Relaxed structures from a DFT study of the gas-phase ligand exchange Zn(CH3)2 + BH3 → ZnH(CH3) + BH2CH3

They can include metastable forms and fragments. Learned potentials proposed many of the starting structures.

The products' complex (1 B, 2 C, 9 H and 1 Zn atoms, singlet), relaxed in ωB97X-D3(BJ):
13
pbc="F F F"
Zn 0.918 -0.082 0.356
C -2.205 0.219 -0.895
H -3.034 0.696 -0.347
H -1.742 0.997 -1.525
H -2.657 -0.521 -1.574
C 2.807 0.24 0.623
H 3.147 -0.217 1.567
H 3.019 1.32 0.678
H 3.406 -0.187 -0.197
B -1.179 -0.485 0.118
H -1.578 -1.354 0.857
H -0.676 0.417 0.904
H -0.226 -1.042 -0.566
